Relaxed structures: P63/mcm Ti5Si3(10-10) on Pm-3m BaZrO3(110)

2 cells of Ti5Si3(10-10) on 3 of BaZrO3(110), with [1-210] along [1-11]; the film is strained by +0.7% and −2.4% in the plane and +0.9% along its normal. The learned potential PET-MAD placed the film on the substrate, for up to three pairs of terminations. DFT then relaxed up to 6 Å on each side of the interface, with the rest of the substrate held and the rest of the film rigid, and the same atoms of each slab alone.

The interface (21 Ba, 63 O, 24 Si, 40 Ti and 21 Zr atoms), relaxed in r2SCAN+rVV10:
169
Lattice="4.1947 5.9322 0 -8.3894 5.9322 0 0 0 46.08" pbc="T T F"
O -6.289 4.788 6.703
O -2.095 4.788 6.703
O 2.1 4.788 6.703
O 0.003 2.798 7.645
O -4.192 8.73 7.645
O 0.003 8.73 7.645
Ba 0.002 0.053 7.698
Ba -4.193 5.985 7.698
Ba 0.002 5.985 7.698
Zr -2.096 3.191 7.77
Zr 2.099 3.191 7.77
Zr -2.096 9.123 7.77
O -6.291 7.266 9.092
O -2.097 7.266 9.092
O 2.098 7.266 9.092
O -2.099 4.259 9.417
O 2.096 4.259 9.417
O -2.099 10.191 9.417
Ba -4.194 2.973 10.747
Ba 0.001 2.973 10.747
O -4.194 5.914 10.7
O 0.001 5.914 10.7
Zr -6.292 5.969 10.701
Zr -2.097 5.969 10.701
Zr 2.097 5.969 10.701
Ba -4.194 8.905 10.747
O -4.194 11.846 10.7
O -2.097 1.483 12.199
O -6.292 4.449 12.199
O -2.097 4.449 12.199
O 2.097 4.449 12.199
O -6.292 7.415 12.199
O -2.097 7.415 12.199
Ba 0 0 13.682
O -4.195 2.966 13.682
Zr -2.097 2.966 13.682
O 0 2.966 13.682
Zr 2.097 2.966 13.682
Ba -4.195 5.932 13.682
Ba 0 5.932 13.682
O -4.195 8.898 13.682
Zr -2.097 8.898 13.682
O -2.097 1.483 15.165
O -6.292 4.449 15.165
O -2.097 4.449 15.165
O 2.097 4.449 15.165
O -6.292 7.415 15.165
O -2.097 7.415 15.165
O 0 0 16.648
Ba -4.195 2.966 16.648
Ba 0 2.966 16.648
Zr -6.292 5.932 16.648
O -4.195 5.932 16.648
Zr -2.097 5.932 16.648
O 0 5.932 16.648
Zr 2.097 5.932 16.648
Ba -4.195 8.898 16.648
O -2.097 1.483 18.131
O -6.292 4.449 18.131
O -2.097 4.449 18.131
O 2.097 4.449 18.131
O -6.292 7.415 18.131
O -2.097 7.415 18.131
Ba 0 0 19.614
O -4.195 2.966 19.614
Zr -2.097 2.966 19.614
O 0 2.966 19.614
Zr 2.097 2.966 19.614
Ba -4.195 5.932 19.614
Ba 0 5.932 19.614
O -4.195 8.898 19.614
Zr -2.097 8.898 19.614
O -2.097 1.483 21.098
O -6.292 4.449 21.098
O -2.097 4.449 21.098
O 2.097 4.449 21.098
O -6.292 7.415 21.098
O -2.097 7.415 21.098
Ba -0.006 2.965 22.513
O 0.01 6.034 22.5
Ba -4.202 8.907 22.525
Ba -0.014 8.895 22.518
O -4.212 11.807 22.518
Zr -6.325 5.934 22.587
O -4.199 5.934 22.613
Zr -2.074 5.926 22.585
Zr 2.09 5.943 22.582
O -1.871 4.373 23.961
O -1.966 1.467 24.11
O -6.322 4.515 24.121
O 1.901 4.454 24.062
O -6.46 7.447 24.068
O -2.088 7.306 24.181
O -4.24 3.036 25.235
O -4.205 8.744 25.21
Ba -4.228 5.968 25.398
Zr -2.274 3.002 25.48
Zr -6.205 8.945 25.496
Zr -2.147 8.901 25.522
Ba 0.01 0.163 25.576
Ba -0.032 5.804 25.557
O 0.104 3.015 26.236
O -2.171 4.667 26.747
O 2.529 4.509 27.058
O -2.621 10.316 27.091
Ti 1.516 3.031 28.208
Ti -1.465 3.064 28.161
Ti -2.472 5.926 28.227
Ti -6.005 5.868 28.257
Ti 2.102 5.931 28.523
Ti 0.046 7.551 28.65
Ti -2.143 8.912 28.602
Ti -4.247 10.351 28.6
Si -4.45 7.784 28.856
Si 0.16 1.062 29.034
Si -4.056 4.1 29.081
Si -0.174 5.014 29.17
Si -2.295 1.909 30.397
Si 2.282 4.116 30.431
Si -1.815 7.023 30.441
Si -6.53 4.849 30.464
Ti -0.007 3.002 30.806
Ti -2.124 4.471 30.788
Ti -4.197 5.998 30.826
Ti -6.299 7.449 30.78
Ti -3.717 8.892 31.309
Ti 0.546 5.997 31.432
Ti 3.682 5.959 31.373
Ti -0.517 8.927 31.388
Ti -2.115 2.231 32.949
Si 0.603 1.633 32.96
Ti 2.105 3.787 32.958
Si -0.627 4.384 32.962
Si -3.593 4.601 32.966
Ti -6.336 5.189 32.966
Ti -2.095 6.757 32.962
Si -4.827 7.353 32.962
Ti 0.501 5.959 34.603
Ti 3.668 5.992 34.602
Ti -3.694 8.925 34.603
Ti -0.526 8.958 34.602
Ti -0.013 3.009 35.096
Ti -2.112 4.492 35.099
Ti -4.208 5.975 35.096
Ti -6.307 7.458 35.099
Si -2.338 1.944 35.508
Si 2.312 4.073 35.508
Si -6.532 4.91 35.508
Si -1.882 7.039 35.508
Si 0.222 1.12 36.886
Si -3.973 4.086 36.886
Si -0.249 4.897 36.884
Si -4.444 7.863 36.884
Ti 2.085 5.974 37.299
Ti -0.013 7.457 37.298
Ti -2.11 8.94 37.299
Ti -4.208 10.423 37.298
Ti -1.604 2.987 37.848
Ti 1.577 3.03 37.845
Ti -5.799 5.953 37.848
Ti -2.618 5.996 37.845
Ti -0.002 0.8 39.329
Ti -4.197 3.766 39.329
Ti -0.026 5.215 39.327
Ti -4.22 8.181 39.327
Si 2.692 4.609 39.458
Si 1.477 7.34 39.46
Si -1.502 7.575 39.458
Si -2.718 10.306 39.46

The strained slab of P63/mcm Ti5Si3(10-10) alone (24 Si and 40 Ti atoms), relaxed in r2SCAN+rVV10:
64
Lattice="4.1947 5.9322 0 -8.3894 5.9322 0 0 0 25.6" pbc="T T F"
Ti -1.671 2.982 7.189
Ti 1.609 3.153 7.191
Ti -5.866 5.947 7.189
Ti -2.586 6.119 7.19
Ti 2.066 6.034 7.617
Ti -0.03 7.517 7.623
Ti -2.128 8.999 7.616
Ti -4.225 10.483 7.624
Si 0.2 1.177 7.875
Si -3.995 4.143 7.876
Si -0.263 4.958 7.873
Si -4.457 7.924 7.872
Si -2.367 1.982 9.41
Si 2.306 4.153 9.411
Si -6.561 4.948 9.41
Si -1.888 7.119 9.41
Ti -0.03 3.068 9.719
Ti -2.128 4.551 9.716
Ti -4.225 6.034 9.72
Ti -6.323 7.517 9.715
Ti 0.475 6.01 10.281
Ti 3.659 6.057 10.282
Ti -3.72 8.976 10.281
Ti -0.536 9.023 10.283
Si 0.578 1.7 11.895
Ti -2.148 2.295 11.907
Ti 2.087 3.841 11.907
Si -0.64 4.436 11.895
Si -3.617 4.666 11.895
Ti -6.343 5.261 11.907
Ti -2.108 6.807 11.907
Si -4.834 7.402 11.895
Ti 0.484 6.018 13.539
Ti 3.651 6.051 13.538
Ti -3.711 8.984 13.539
Ti -0.544 9.017 13.538
Ti -0.03 3.068 14.032
Ti -2.13 4.551 14.035
Ti -4.225 6.034 14.032
Ti -6.324 7.517 14.035
Si -2.355 2.003 14.444
Si 2.295 4.131 14.444
Si -6.55 4.969 14.444
Si -1.9 7.098 14.444
Si 0.205 1.179 15.822
Si -3.99 4.145 15.822
Si -0.267 4.955 15.82
Si -4.461 7.921 15.82
Ti 2.067 6.032 16.235
Ti -0.03 7.516 16.234
Ti -2.127 8.999 16.235
Ti -4.225 10.482 16.234
Ti -1.621 3.046 16.784
Ti 1.559 3.089 16.781
Ti -5.816 6.012 16.784
Ti -2.635 6.055 16.781
Ti -0.019 0.859 18.265
Ti -4.214 3.825 18.265
Ti -0.043 5.274 18.263
Ti -4.238 8.24 18.263
Si 2.675 4.668 18.394
Si 1.459 7.399 18.396
Si -1.52 7.634 18.394
Si -2.735 10.365 18.396

The interface (21 Ba, 63 O, 24 Si, 40 Ti and 21 Zr atoms), relaxed in r2SCAN+rVV10:
169
Lattice="4.1947 5.9322 0 -8.3894 5.9322 0 0 0 46.08" pbc="T T F"
O -6.289 4.788 6.585
O -2.095 4.788 6.585
O 2.1 4.788 6.585
O 0.003 2.798 7.526
O -4.192 8.73 7.526
O 0.003 8.73 7.526
Ba 0.002 0.053 7.579
Ba -4.193 5.985 7.579
Ba 0.002 5.985 7.579
Zr -2.096 3.191 7.651
Zr 2.099 3.191 7.651
Zr -2.096 9.123 7.651
O -6.291 7.266 8.973
O -2.097 7.266 8.973
O 2.098 7.266 8.973
O -2.099 4.259 9.299
O 2.096 4.259 9.299
O -2.099 10.191 9.299
Ba -4.194 2.973 10.629
Ba 0.001 2.973 10.629
O -4.194 5.914 10.581
O 0.001 5.914 10.581
Zr -6.292 5.969 10.583
Zr -2.097 5.969 10.583
Zr 2.097 5.969 10.583
Ba -4.194 8.905 10.629
O -4.194 11.846 10.581
O -2.097 1.483 12.081
O -6.292 4.449 12.081
O -2.097 4.449 12.081
O 2.097 4.449 12.081
O -6.292 7.415 12.081
O -2.097 7.415 12.081
Ba 0 0 13.564
O -4.195 2.966 13.564
Zr -2.097 2.966 13.564
O 0 2.966 13.564
Zr 2.097 2.966 13.564
Ba -4.195 5.932 13.564
Ba 0 5.932 13.564
O -4.195 8.898 13.564
Zr -2.097 8.898 13.564
O -2.097 1.483 15.047
O -6.292 4.449 15.047
O -2.097 4.449 15.047
O 2.097 4.449 15.047
O -6.292 7.415 15.047
O -2.097 7.415 15.047
O 0 0 16.53
Ba -4.195 2.966 16.53
Ba 0 2.966 16.53
Zr -6.292 5.932 16.53
O -4.195 5.932 16.53
Zr -2.097 5.932 16.53
O 0 5.932 16.53
Zr 2.097 5.932 16.53
Ba -4.195 8.898 16.53
O -2.097 1.483 18.013
O -6.292 4.449 18.013
O -2.097 4.449 18.013
O 2.097 4.449 18.013
O -6.292 7.415 18.013
O -2.097 7.415 18.013
Ba 0 0 19.496
O -4.195 2.966 19.496
Zr -2.097 2.966 19.496
O 0 2.966 19.496
Zr 2.097 2.966 19.496
Ba -4.195 5.932 19.496
Ba 0 5.932 19.496
O -4.195 8.898 19.496
Zr -2.097 8.898 19.496
O -2.097 1.483 20.979
O -6.292 4.449 20.979
O -2.097 4.449 20.979
O 2.097 4.449 20.979
O -6.292 7.415 20.979
O -2.097 7.415 20.979
O 0.001 0.007 22.429
Ba 0.035 2.959 22.434
O -4.179 5.94 22.408
Zr -2.09 5.919 22.444
O -0.013 5.925 22.408
Ba -4.236 8.904 22.425
Ba -4.183 2.963 22.483
Zr -6.288 5.942 22.457
Zr 2.084 5.91 22.455
O 2.125 4.355 23.793
O -2.167 4.479 24.022
O -6.281 7.352 23.951
O -1.988 7.421 24.018
O -6.217 4.522 24.069
O 2.003 7.33 24.055
O 0.026 2.885 25.073
O -4.206 8.855 25.097
Ba 4.133 5.905 25.258
Ba -4.148 6.022 25.288
Zr -1.993 2.942 25.447
Zr 2.082 2.962 25.404
Ba -0.032 5.962 25.364
Zr -2.177 8.906 25.404
O -4.178 2.993 25.61
O 1.962 4.689 26.461
O -3.665 10.485 27.415
O -4.44 5.022 27.527
Ti -4.113 3.065 27.718
Si -1.605 4.263 27.921
Si -6.082 7.437 27.917
Si 1.853 5.423 27.983
Si -2.173 7.902 27.96
Ti -6.151 4.668 28.379
Ti 0.142 0.297 28.526
Ti -1.969 1.847 28.511
Ti -4.492 9.232 28.726
Ti -3.655 6.112 28.896
Ti 0.63 3.268 29.006
Ti -0.459 6.211 29.01
Ti -1.965 4.028 30.495
Si -4.705 4.54 30.546
Ti 2.224 5.336 30.492
Ti -6.121 6.992 30.499
Si 0.626 7.89 30.489
Ti -2.08 8.36 30.489
Si -3.457 10.718 30.542
Si -0.477 1.659 30.562
Ti -3.58 6.17 32.143
Ti -0.413 6.224 32.147
Ti -4.609 9.164 32.15
Ti 0.604 3.227 32.171
Ti 0.1 0.254 32.649
Ti -2.007 1.74 32.641
Ti -4.101 3.229 32.669
Ti -6.196 4.715 32.677
Si -1.771 4.298 33.055
Si 1.964 5.125 33.056
Si -5.966 7.264 33.055
Si -2.231 8.091 33.056
Si -0.133 2.158 34.455
Si -4.328 5.124 34.455
Si 0.327 7.265 34.455
Si -3.867 10.231 34.455
Ti 2.194 3.228 34.85
Ti 0.097 4.711 34.848
Ti -2.001 6.194 34.85
Ti -4.098 7.677 34.848
Ti -2.514 3.243 35.355
Ti -6.709 6.209 35.355
Ti 2.707 6.18 35.355
Ti -1.488 9.146 35.355
Ti 0.04 2.402 36.963
Si 1.592 4.606 37.002
Si -1.399 4.817 37.002
Ti -4.155 5.369 36.963
Ti 0.154 7.02 36.961
Si -2.603 7.572 37.002
Si -5.593 7.784 37.002
Ti -4.041 9.986 36.961
Ti -2.504 3.266 38.69
Ti -6.699 6.232 38.69
Ti 2.695 6.166 38.683
Ti -1.5 9.132 38.683
Ti 2.189 3.229 39.14
Ti 0.097 4.715 39.147
Ti -2.006 6.195 39.14
Ti -4.098 7.681 39.147
Si -0.127 2.185 39.526
Si -4.322 5.151 39.526
Si 0.308 7.25 39.522
Si -3.887 10.216 39.522

The strained slab of P63/mcm Ti5Si3(10-10) alone (24 Si and 40 Ti atoms), relaxed in r2SCAN+rVV10:
64
Lattice="4.1947 5.9322 0 -8.3894 5.9322 0 0 0 25.6" pbc="T T F"
Si -1.772 4.24 7.015
Si 1.979 5.092 7.015
Si -5.967 7.207 7.015
Si -2.215 8.058 7.015
Ti 0.104 0.217 7.389
Ti -1.993 1.7 7.382
Ti -4.091 3.183 7.389
Ti -6.188 4.666 7.382
Ti 0.616 3.167 7.906
Ti -3.578 6.134 7.906
Ti -0.409 6.165 7.905
Ti -4.604 9.131 7.905
Si -0.5 1.597 9.53
Si -4.694 4.563 9.53
Si 0.708 7.734 9.53
Si -3.487 10.701 9.53
Ti -1.953 3.986 9.576
Ti 2.161 5.345 9.576
Ti -6.148 6.952 9.575
Ti -2.033 8.311 9.576
Ti 0.612 3.161 11.195
Ti -3.583 6.127 11.195
Ti -0.404 6.169 11.194
Ti -4.598 9.135 11.194
Ti 0.104 0.216 11.68
Ti -1.993 1.699 11.686
Ti -4.091 3.182 11.68
Ti -6.188 4.665 11.686
Si -1.764 4.252 12.102
Si 1.971 5.078 12.102
Si -5.958 7.218 12.102
Si -2.224 8.045 12.102
Si -0.126 2.112 13.501
Si -4.321 5.078 13.501
Si 0.335 7.218 13.501
Si -3.86 10.184 13.501
Ti 2.201 3.182 13.896
Ti 0.104 4.664 13.894
Ti -1.994 6.148 13.896
Ti -4.091 7.631 13.894
Ti -2.507 3.196 14.402
Ti 2.714 6.134 14.402
Ti -6.701 6.162 14.402
Ti -1.481 9.1 14.402
Ti 0.047 2.356 16.009
Si 1.599 4.559 16.048
Si -1.391 4.771 16.049
Ti -4.147 5.322 16.009
Ti 0.162 6.973 16.007
Si -2.596 7.525 16.048
Si -5.586 7.737 16.049
Ti -4.033 9.939 16.007
Ti -2.496 3.22 17.736
Ti 2.702 6.12 17.729
Ti -6.691 6.186 17.736
Ti -1.492 9.086 17.729
Ti 2.196 3.182 18.186
Ti 0.104 4.669 18.194
Ti -1.999 6.148 18.186
Ti -4.09 7.635 18.194
Si -0.12 2.138 18.572
Si -4.314 5.105 18.572
Si 0.315 7.203 18.569
Si -3.88 10.169 18.569

The interface (21 Ba, 63 O, 24 Si, 40 Ti and 21 Zr atoms), relaxed in r2SCAN+rVV10:
169
Lattice="4.1947 5.9322 0 -8.3894 5.9322 0 0 0 46.08" pbc="T T F"
O -6.289 4.788 6.563
O -2.095 4.788 6.563
O 2.1 4.788 6.563
O 0.003 2.798 7.505
O -4.192 8.73 7.505
O 0.003 8.73 7.505
Ba 0.002 0.053 7.558
Zr -2.096 3.191 7.63
Zr 2.099 3.191 7.63
Ba -4.193 5.985 7.558
Ba 0.002 5.985 7.558
Zr -2.096 9.123 7.63
O -6.291 7.266 8.952
O -2.097 7.266 8.952
O 2.098 7.266 8.952
O -2.099 4.259 9.278
O 2.096 4.259 9.278
O -2.099 10.191 9.278
Ba -4.194 2.973 10.607
Ba 0.001 2.973 10.607
O -4.194 5.914 10.56
O 0.001 5.914 10.56
Zr -6.292 5.969 10.561
Zr -2.097 5.969 10.561
Zr 2.097 5.969 10.561
Ba -4.194 8.905 10.607
O -4.194 11.846 10.56
O -2.097 1.483 12.059
O -6.292 4.449 12.059
O -2.097 4.449 12.059
O 2.097 4.449 12.059
O -6.292 7.415 12.059
O -2.097 7.415 12.059
Ba 0 0 13.543
O -4.195 2.966 13.543
Zr -2.097 2.966 13.543
O 0 2.966 13.543
Zr 2.097 2.966 13.543
Ba -4.195 5.932 13.543
Ba 0 5.932 13.543
O -4.195 8.898 13.543
Zr -2.097 8.898 13.543
O -2.097 1.483 15.026
O -6.292 4.449 15.026
O -2.097 4.449 15.026
O 2.097 4.449 15.026
O -6.292 7.415 15.026
O -2.097 7.415 15.026
O 0 0 16.509
Ba -4.195 2.966 16.509
Ba 0 2.966 16.509
Zr -6.292 5.932 16.509
O -4.195 5.932 16.509
Zr -2.097 5.932 16.509
O 0 5.932 16.509
Zr 2.097 5.932 16.509
Ba -4.195 8.898 16.509
O -2.097 1.483 17.992
O -6.292 4.449 17.992
O -2.097 4.449 17.992
O 2.097 4.449 17.992
O -6.292 7.415 17.992
O -2.097 7.415 17.992
Ba 0 0 19.475
O -4.195 2.966 19.475
Zr -2.097 2.966 19.475
O 0 2.966 19.475
Zr 2.097 2.966 19.475
Ba -4.195 5.932 19.475
Ba 0 5.932 19.475
O -4.195 8.898 19.475
Zr -2.097 8.898 19.475
O -2.097 1.483 20.958
O -6.292 4.449 20.958
O -2.097 4.449 20.958
O 2.097 4.449 20.958
O -6.292 7.415 20.958
O -2.097 7.415 20.958
O -0.006 0.027 22.444
Ba 0.043 2.971 22.357
O -4.189 5.936 22.396
O -0.002 5.913 22.409
Zr 2.092 5.902 22.426
Zr -2.101 5.98 22.431
Ba -0.065 8.91 22.42
Zr -6.293 5.921 22.458
Ba -4.177 8.896 22.466
O 2.11 4.305 23.801
O -2.047 10.239 23.786
O -2.134 4.468 23.946
O -2.066 7.364 23.979
O -6.243 7.229 24.087
O 2.021 7.233 24.078
O 0.005 2.862 25.006
Zr -2.079 2.979 25.215
O -4.184 8.883 25.193
O 0.026 8.847 25.35
Zr 2.059 2.973 25.375
Ba 4.121 5.884 25.406
Ba -4.214 5.957 25.351
Ba -0.021 5.957 25.401
Zr -2.128 8.995 25.457
O -6.41 4.794 26.548
O 2.056 4.643 26.571
O -1.614 3.674 27.072
Si 0.695 1.882 28.291
Ti 1.969 4.207 28.383
Si -1.008 4.801 28.369
Ti -6.38 5.35 28.355
Si -5.029 7.669 28.372
Si -3.708 4.997 28.5
Ti -2.258 7.126 28.536
Ti -2.326 2.561 28.58
Ti 0.345 6.277 29.98
Ti 3.547 6.322 29.969
Ti -3.835 9.236 30.035
Ti -0.655 9.27 30.041
Ti -0.159 3.325 30.419
Ti -2.263 4.791 30.589
Ti -4.357 6.317 30.59
Ti -6.445 7.784 30.563
Si 2.158 4.419 30.943
Si -6.684 5.232 30.938
Si -2.461 2.226 31.016
Si -2.017 7.366 30.995
Si 0.043 1.453 32.321
Si -0.369 5.21 32.33
Si -4.124 4.394 32.367
Si -4.574 8.2 32.355
Ti -4.351 10.755 32.742
Ti 1.942 6.28 32.77
Ti -0.158 7.769 32.768
Ti -2.255 9.275 32.759
Ti -1.742 3.319 33.279
Ti 1.429 3.342 33.262
Ti -5.94 6.287 33.266
Ti -2.762 6.305 33.278
Ti -0.121 1.146 34.899
Ti -4.316 4.112 34.899
Si 2.548 4.927 34.899
Ti -0.192 5.51 34.899
Si 1.331 7.663 34.899
Si -1.646 7.894 34.899
Ti -4.387 8.476 34.899
Si -2.864 10.629 34.899
Ti -1.745 3.306 36.499
Ti 1.428 3.347 36.496
Ti -5.94 6.272 36.499
Ti -2.766 6.313 36.496
Ti 1.941 6.295 37.067
Ti -0.159 7.775 37.069
Ti -2.254 9.261 37.067
Ti -4.354 10.741 37.069
Si 0.086 1.446 37.392
Si -4.109 4.412 37.392
Si -0.4 5.208 37.393
Si -4.595 8.174 37.393
Si -2.49 2.255 38.918
Si 2.171 4.4 38.914
Si -6.685 5.221 38.918
Si -2.024 7.366 38.914
Ti -0.158 3.328 39.173
Ti -2.256 4.811 39.173
Ti -4.353 6.294 39.173
Ti -6.451 7.777 39.173
Ti 0.306 6.218 39.604
Ti 3.566 6.37 39.602
Ti -3.888 9.184 39.604
Ti -0.629 9.336 39.602

The strained slab of P63/mcm Ti5Si3(10-10) alone (24 Si and 40 Ti atoms), relaxed in r2SCAN+rVV10:
64
Lattice="4.1947 5.9322 0 -8.3894 5.9322 0 0 0 25.6" pbc="T T F"
Si 0.541 1.89 7.173
Si -0.841 4.712 7.172
Si -3.659 4.858 7.172
Si -5.04 7.677 7.174
Ti -2.231 2.514 7.315
Ti 1.928 4.091 7.315
Ti -6.429 5.477 7.315
Ti -2.268 7.056 7.315
Ti 0.349 6.249 8.814
Ti 3.541 6.285 8.814
Ti -3.846 9.216 8.814
Ti -0.654 9.251 8.814
Ti -0.153 3.301 9.304
Ti -4.347 6.268 9.305
Ti -2.25 4.784 9.368
Ti -6.445 7.75 9.37
Si -2.477 2.217 9.77
Si 2.173 4.385 9.77
Si -6.672 5.183 9.77
Si -2.022 7.351 9.769
Si 0.064 1.414 11.141
Si -4.13 4.38 11.141
Si -0.371 5.189 11.141
Si -4.565 8.156 11.141
Ti -0.152 7.751 11.547
Ti -4.347 10.717 11.548
Ti 1.944 6.267 11.556
Ti -2.25 9.233 11.556
Ti -1.738 3.294 12.07
Ti 1.432 3.309 12.068
Ti -5.932 6.26 12.069
Ti -2.763 6.275 12.068
Ti -0.117 1.119 13.692
Ti -4.311 4.085 13.692
Si 2.553 4.9 13.691
Ti -0.188 5.483 13.692
Si 1.335 7.635 13.691
Si -1.642 7.866 13.691
Ti -4.383 8.449 13.692
Si -2.859 10.601 13.691
Ti -1.741 3.279 15.291
Ti 1.433 3.32 15.288
Ti -5.935 6.245 15.291
Ti -2.762 6.286 15.288
Ti 1.945 6.267 15.859
Ti -0.155 7.747 15.861
Ti -2.25 9.233 15.859
Ti -4.35 10.713 15.861
Si 0.09 1.419 16.185
Si -4.105 4.385 16.185
Si -0.396 5.18 16.186
Si -4.59 8.146 16.186
Si -2.486 2.227 17.711
Si 2.175 4.373 17.706
Si -6.68 5.193 17.711
Si -2.019 7.339 17.706
Ti -0.154 3.3 17.966
Ti -2.252 4.783 17.966
Ti -4.349 6.266 17.966
Ti -6.446 7.75 17.966
Ti 0.311 6.19 18.396
Ti 3.57 6.342 18.394
Ti -3.884 9.156 18.396
Ti -0.625 9.308 18.394
